Relaxed point defects in In3AlN4 (Cm)

Each is one defect in a periodic cell, named by the atoms that it adds and removes. Nearby atoms may have rearranged, and its site needn't be the most stable one. Unless it was free, the lattice is the bulk crystal's, which may come from another functional.

One interstitial He atom (Al8HeIn24N32), relaxed in r2SCAN with the lattice free:
65
Lattice="12.6056 0 -0.0118 -9.8131 -6.8551 -5.2585 -9.8131 6.8551 -5.2585" pbc="T T T"
N -14.44 0.014 -10.018
N -5.159 0.013 -9.372
Al -5.098 -1.703 -8.347
Al -11.402 0.013 -8.329
Al -5.095 1.727 -8.348
In -2.244 0.014 -7.963
In -8.559 1.727 -8.014
In -8.562 -1.687 -7.944
N -9.728 -3.411 -7.432
N -3.419 -1.696 -7.429
N -9.728 0.026 -7.408
N -3.415 1.727 -7.435
N -9.728 3.428 -7.408
N -12.868 -3.415 -7.09
N -6.554 -1.706 -7.092
N -12.854 0.012 -7.072
N -6.546 1.727 -7.113
N -12.854 3.441 -7.072
In -0.201 -5.129 -5.793
In -6.489 -3.414 -5.771
In -0.209 -1.711 -5.778
In -6.484 0.005 -5.783
In -0.184 1.727 -5.767
In -6.484 3.448 -5.783
In -0.209 5.164 -5.778
He -8.414 1.727 -5.676
In -3.506 -5.129 -5.271
In -9.802 -3.42 -5.275
In -3.511 -1.701 -5.272
In 2.748 -0.036 -5.254
In -3.509 1.727 -5.278
In 2.748 3.489 -5.254
In -3.511 5.155 -5.272
N 1.671 -5.129 -4.806
N -4.626 -3.416 -4.759
N 1.643 -1.742 -4.754
N -4.629 0.014 -4.764
N 1.683 1.727 -4.762
N -4.629 3.439 -4.764
N 1.643 5.196 -4.754
N -1.647 -5.129 -4.1
N 4.654 -3.415 -4.114
N -1.659 -1.703 -4.098
N 4.643 -0.007 -4.107
N -1.656 1.727 -4.102
N 4.643 3.46 -4.107
N -1.659 5.157 -4.098
Al -1.589 -3.415 -3.07
Al 4.715 -1.699 -3.088
Al -1.597 0.012 -3.081
Al 4.703 1.727 -3.075
Al -1.597 3.441 -3.081
In 7.569 -3.416 -2.704
In 1.252 -1.715 -2.685
In 7.551 0.012 -2.713
In 1.256 1.727 -2.7
In 7.551 3.441 -2.713
N 6.394 -1.706 -2.171
N 0.086 0.009 -2.174
N 6.385 1.727 -2.173
N 3.259 -1.696 -1.834
N -3.055 0.013 -1.832
N 3.253 1.727 -1.823
In 3.325 0.012 -0.512
In 0.011 0.018 -0.017

One interstitial Mg atom (Al8In24MgN32), relaxed in r2SCAN with the lattice free:
65
Lattice="12.6865 0 -0.0087 -9.8774 -6.8626 -5.2861 -9.8774 6.8626 -5.2861" pbc="T T T"
In -19.734 -0.002 -10.566
N -14.494 -0.002 -10.101
N -5.175 -0.002 -9.358
Al -5.159 -1.89 -8.525
Al -5.159 1.886 -8.524
Al -11.425 -0.002 -8.38
In -8.559 -1.708 -7.993
In -14.774 -0.002 -8.032
In -8.559 1.704 -7.993
N -9.762 -3.408 -7.465
N -3.493 -1.648 -7.468
N -9.747 -0.002 -7.451
N -3.493 1.644 -7.468
N -9.762 3.404 -7.465
N -12.924 -3.422 -7.108
N -6.493 -1.635 -7.123
N -12.856 -0.002 -7.09
N -6.493 1.631 -7.123
N -12.924 3.418 -7.108
Mg -4.693 -0.002 -7.016
In -0.166 -5.151 -5.798
In -6.49 -3.383 -5.802
In -0.187 -1.725 -5.771
In -0.187 1.721 -5.771
In -6.49 3.379 -5.802
In -0.166 5.147 -5.798
In -6.823 -0.002 -5.616
In -3.482 -5.155 -5.321
In -9.895 -3.404 -5.322
In 2.728 -0.002 -5.3
In -9.895 3.4 -5.322
In -3.482 5.151 -5.321
In -3.471 -1.791 -5.193
In -3.471 1.787 -5.193
N -4.699 -0.002 -4.92
N 1.714 -5.143 -4.781
N 1.665 -1.726 -4.75
N 1.665 1.722 -4.75
N 1.714 5.139 -4.781
N -4.649 -3.473 -4.749
N -4.649 3.469 -4.749
N 4.674 -3.341 -4.167
N 4.674 3.337 -4.167
N -1.636 -5.156 -4.117
N -1.631 -1.724 -4.07
N -1.631 1.72 -4.07
N -1.636 5.152 -4.117
N 4.546 -0.002 -3.99
Al -1.573 -3.463 -3.072
Al -1.569 -0.002 -3.056
Al -1.573 3.459 -3.072
Al 4.718 -1.712 -3.04
Al 4.718 1.708 -3.04
In -5.048 -0.002 -2.754
In 7.627 -3.466 -2.681
In 1.282 -1.725 -2.676
In 1.282 1.721 -2.676
In 7.627 3.462 -2.681
N 6.448 -1.724 -2.212
N 0.111 -0.002 -2.151
N 6.448 1.72 -2.212
N 3.282 -1.743 -1.782
N -3.061 -0.002 -1.848
N 3.282 1.739 -1.782
In 3.364 -0.002 -0.481

One interstitial Fe atom (Al8FeIn24N32, net moment 3.1 μB), relaxed in r2SCAN with the lattice free:
65
Lattice="12.651 0.0183 0.0398 -9.8798 -6.9598 -5.3437 -9.8602 6.8968 -5.2987" pbc="T T T"
N -14.572 -0.012 -10.096
N -17.958 -0.619 -9.759
Al -5.09 -2.013 -8.432
Al -11.508 -0.02 -8.405
Fe -6.182 0.289 -8.364
Al -4.995 2.246 -8.176
In -8.693 1.718 -8.063
In -8.632 -1.747 -8.033
In -2.349 0.015 -7.987
N -9.776 -3.482 -7.502
N -3.45 -1.784 -7.496
N -9.808 -0.024 -7.499
N -9.768 3.461 -7.488
N -3.359 1.857 -7.405
N -12.921 -3.476 -7.157
N -6.573 -1.671 -7.165
N -12.973 -0.009 -7.156
N -6.607 1.722 -7.101
N -12.879 3.455 -7.127
In -0.229 -5.18 -5.814
In -6.511 -3.452 -5.83
In -0.206 -1.722 -5.809
In -0.209 1.728 -5.795
In -0.255 5.182 -5.76
In -6.573 3.489 -5.74
In -6.505 -0.024 -5.647
In -3.556 -5.197 -5.292
In -9.859 -3.476 -5.337
In -3.52 -1.729 -5.328
In -9.873 -0.017 -5.328
In 2.767 3.448 -5.276
In -3.565 5.213 -5.255
In -3.509 1.766 -5.243
N 1.666 -5.188 -4.831
N -4.653 -3.444 -4.81
N 1.672 -1.735 -4.804
N -4.604 0.011 -4.754
N 1.662 1.717 -4.779
N -4.682 3.468 -4.779
N 1.602 5.133 -4.767
N -1.679 -5.18 -4.117
N 4.681 -3.256 -4.119
N -1.677 -1.722 -4.132
N 4.624 0.032 -4.055
N -1.659 1.757 -4.094
N 4.627 3.311 -4.072
N -1.701 5.209 -4.077
Al -1.597 -3.434 -3.104
Al 4.74 -1.627 -3.054
Al -1.607 0.008 -3.123
Al -1.591 3.48 -3.067
Al 4.719 1.696 -3.021
In -4.968 -3.361 -2.721
In 1.286 -1.727 -2.727
In 1.261 1.751 -2.704
In 7.631 0.044 -2.625
In 7.625 3.461 -2.644
N 0.092 -0.001 -2.266
N 6.425 -1.674 -2.131
N 6.416 1.746 -2.12
N 3.283 -1.749 -1.832
N -3.019 0.013 -1.806
N 3.248 1.755 -1.766
In 3.328 -0.017 -0.519
In -0.154 -0.063 -0.166

One interstitial H atom (Al8HIn24N32), relaxed in r2SCAN with the lattice free:
65
Lattice="12.603 0.0131 0.0141 -9.8289 -6.9477 -5.3136 -9.8148 6.8874 -5.2618" pbc="T T T"
N -14.457 -0.043 -10.051
N -17.801 -0.521 -9.652
H -5.084 0.275 -8.988
Al -5.132 -1.964 -8.355
Al -11.42 -0.042 -8.365
In -8.567 -1.778 -7.988
In -2.301 -0.027 -7.975
In -8.563 1.684 -7.984
Al -5.096 2.278 -8.045
N -9.725 -3.511 -7.47
N -3.449 -1.78 -7.465
N -9.724 -0.044 -7.462
N -9.713 3.412 -7.453
N -3.436 1.762 -7.436
N -12.852 -3.505 -7.103
N -6.564 -1.773 -7.102
N -12.895 -0.035 -7.118
N -6.567 1.761 -7.061
N -12.833 3.415 -7.084
In -0.182 -5.222 -5.789
In -6.483 -3.502 -5.792
In -0.202 -1.75 -5.793
In -6.463 -0.029 -5.806
In -0.201 1.689 -5.774
In -0.215 5.151 -5.753
In -6.543 3.477 -5.682
In -3.506 -5.213 -5.293
In -9.831 -3.492 -5.318
In -3.51 -1.754 -5.296
In -9.812 -0.042 -5.298
In -9.849 3.392 -5.292
In -3.502 1.719 -5.237
In -3.509 5.172 -5.247
N 1.716 -5.237 -4.783
N -4.62 -3.484 -4.786
N 1.672 -1.756 -4.793
N -4.612 -0.02 -4.776
N 1.664 1.678 -4.764
N -4.634 3.444 -4.751
N 1.646 5.121 -4.748
N -1.648 -5.204 -4.114
N 4.641 -3.32 -4.121
N -1.661 -1.749 -4.11
N 4.657 0.019 -4.111
N -1.651 1.717 -4.083
N 4.601 3.351 -4.064
N -1.66 5.173 -4.064
Al -1.583 -3.472 -3.098
Al 4.732 -1.639 -3.099
Al -1.592 -0.025 -3.092
Al 4.714 1.69 -3.062
Al -1.583 3.444 -3.058
In -4.981 -3.428 -2.711
In 1.269 -1.754 -2.723
In 7.582 0.011 -2.68
In 1.256 1.709 -2.693
In 7.588 3.448 -2.65
N 6.401 -1.717 -2.159
N 0.097 -0.032 -2.208
N 6.398 1.722 -2.147
N 3.282 -1.769 -1.855
N -3.024 -0.013 -1.808
N 3.254 1.722 -1.796
In 3.391 -0.045 -0.588
In -0.069 -0.068 -0.075

One interstitial B atom (Al8BIn24N32), relaxed in r2SCAN with the lattice free:
65
Lattice="12.607 -0.0217 0.0161 -9.8141 -6.9058 -5.2686 -9.8376 6.9892 -5.3332" pbc="T T T"
N -14.463 0.048 -10.052
N -17.846 0.794 -9.822
B -5.194 -0.426 -9.324
Al -11.416 0.044 -8.369
Al -5.131 2.084 -8.333
Al -5.085 -2.145 -8.172
In -8.538 -1.687 -7.982
In -2.311 -0.002 -7.964
In -8.57 1.79 -7.998
N -9.699 -3.425 -7.464
N -9.712 0.045 -7.474
N -3.457 1.786 -7.486
N -9.718 3.535 -7.479
N -3.392 -1.81 -7.385
N -12.826 -3.426 -7.093
N -12.895 0.039 -7.128
N -6.56 1.791 -7.117
N -12.853 3.518 -7.113
N -6.564 -1.8 -7.028
In -0.237 -5.154 -5.752
In -0.195 -1.701 -5.786
In -6.449 0.018 -5.82
In -0.192 1.749 -5.803
In -6.496 3.518 -5.784
In -0.208 5.218 -5.792
In -6.516 -3.494 -5.696
In -9.829 -3.395 -5.301
In -9.8 0.049 -5.303
In -3.514 1.758 -5.305
In -9.809 3.511 -5.318
In -3.507 5.225 -5.289
In -3.496 -5.2 -5.228
In -3.504 -1.752 -5.228
N 1.679 -1.688 -4.78
N -4.599 0.012 -4.774
N 1.687 1.762 -4.81
N -4.623 3.493 -4.79
N 1.704 5.241 -4.795
N 1.638 -5.116 -4.745
N -4.628 -3.481 -4.729
N 4.622 -3.325 -4.063
N -1.644 -1.739 -4.082
N 4.677 -0.018 -4.109
N -1.661 1.75 -4.122
N 4.661 3.292 -4.118
N -1.653 5.217 -4.108
N -1.65 -5.202 -4.045
Al 4.744 -1.69 -3.078
Al -1.593 0.014 -3.127
Al 4.765 1.66 -3.117
Al -1.577 3.474 -3.096
Al -1.572 -3.461 -3.046
In 1.268 -1.734 -2.711
In 7.609 -0.028 -2.669
In 1.288 1.766 -2.739
In -4.986 3.426 -2.705
In 7.6 -3.48 -2.632
N 0.114 0.027 -2.27
N 6.415 -1.738 -2.13
N 6.422 1.69 -2.139
N 3.302 1.779 -1.88
N 3.271 -1.759 -1.812
N -2.987 0.004 -1.786
In 3.516 0.039 -0.714
In -0.26 0.074 -0.201

One interstitial Cu atom (Al8CuIn24N32), relaxed in r2SCAN with the lattice free:
65
Lattice="12.6282 -0.032 0.0275 -9.8298 -6.8919 -5.285 -9.8643 6.9749 -5.3281" pbc="T T T"
N -14.512 0.046 -10.091
N -17.899 0.662 -9.759
Al -11.462 0.054 -8.401
Al -5.109 2.018 -8.438
Cu -6.048 -0.33 -8.35
Al -5 -2.323 -8.124
In -8.632 -1.687 -8.043
In -2.333 0.012 -8.001
In -8.603 1.793 -8.025
N -9.728 -3.429 -7.49
N -9.759 0.055 -7.498
N -3.45 1.797 -7.505
N -9.754 3.53 -7.501
N -3.366 -1.828 -7.427
N -12.935 0.048 -7.155
N -6.572 1.754 -7.154
N -12.837 -3.417 -7.122
N -6.557 -1.737 -7.112
N -12.886 3.526 -7.142
In -0.226 -5.165 -5.771
In -0.198 -1.701 -5.804
In -0.199 1.749 -5.82
In -6.493 3.503 -5.834
In -0.196 5.223 -5.814
In -6.552 -3.491 -5.718
In -6.489 0.06 -5.711
In -3.531 -5.192 -5.266
In -9.857 -3.391 -5.319
In -3.502 -1.736 -5.254
In -9.845 0.059 -5.33
In -3.512 1.759 -5.338
In -9.841 3.528 -5.34
In -3.531 5.228 -5.304
N 1.626 -5.119 -4.773
N -4.65 -3.451 -4.78
N 1.671 -1.691 -4.793
N -4.599 0.017 -4.781
N 1.68 1.767 -4.819
N -4.632 3.481 -4.818
N 1.705 5.254 -4.82
N -1.673 -5.186 -4.085
N 4.625 -3.302 -4.084
N -1.651 -1.729 -4.109
N 4.64 -0.023 -4.092
N -1.669 1.752 -4.144
N 4.673 3.263 -4.145
N -1.66 5.212 -4.128
Al -1.579 -3.452 -3.079
Al -1.595 0.023 -3.134
Al 4.742 1.624 -3.084
Al -1.585 3.467 -3.118
Al 4.725 -1.682 -3.048
In 7.617 -3.457 -2.659
In 1.27 -1.721 -2.718
In 7.621 -0.029 -2.663
In 1.295 1.754 -2.742
In -4.952 3.401 -2.734
N 0.101 0.029 -2.283
N 6.423 1.694 -2.157
N 6.42 -1.734 -2.146
N 3.295 1.762 -1.851
N 3.258 -1.728 -1.792
N -3.01 0.017 -1.823
In 3.336 0.029 -0.534
In -0.095 0.112 -0.171
